Relaxed crystal structures

InB3O6 (R3), relaxed in r2SCAN:
{"group": "R3", "cell": {"a": 6.659, "c": 6.518}, "sites": [["In", "3a", 0, 0, 0.96], ["B", "9b", 0.4328, 0.1369, 0.6703], ["O", "9b", 0.3715, 0.0934, 0.889], ["O", "9b", 0.3014, 0.4503, -0.0587]]}

InB3O6 (P63mc), relaxed in r2SCAN:
{"group": "P6_3mc", "cell": {"a": 7.894, "c": 4.57}, "sites": [["In", "2b", "1/3", "2/3", 0.628], ["B", "6c", 0.4434, 0.5566, 0.0909], ["O", "6c", 0.4672, 0.5328, 0.4086], ["O", "6c", 0.2329, 0.7671, 0.0124]]}

SbB3O6 (C2), relaxed in r2SCAN:
{"group": "C2", "cell": {"a": 7.122, "b": 5.016, "c": 6.421, "beta": 105.62}, "sites": [["Sb", "2a", 0, 0, 0], ["B", "2b", 0, 0.7339, 0.5], ["B", "4c", 0.2454, 0.5781, 0.302], ["O", "4c", 0.0932, 0.9133, 0.6876], ["O", "4c", 0.1481, 0.5671, 0.4536], ["O", "4c", 0.1984, 0.7259, 0.1166]]}

Sc3RhO6 (R-3), relaxed in r2SCAN:
{"group": "R-3", "cell": {"a": 8.832, "c": 10.318}, "sites": [["Sc", "18f", 0.0429, 0.2665, 0.2051], ["Rh", "3a", 0, 0, 0], ["Rh", "3b", 0, 0, 0.5], ["O", "18f", 0.0226, 0.2135, 0.4009], ["O", "18f", 0.0278, 0.1871, 0.8724]]}

Sc3InO6 (R-3), relaxed in r2SCAN:
{"group": "R-3", "cell": {"a": 8.963, "c": 10.586}, "sites": [["Sc", "18f", 0.0394, 0.2654, 0.2092], ["In", "3a", 0, 0, 0], ["In", "3b", 0, 0, 0.5], ["O", "18f", 0.0218, 0.2194, 0.3993], ["O", "18f", 0.0274, 0.1896, 0.8667]]}
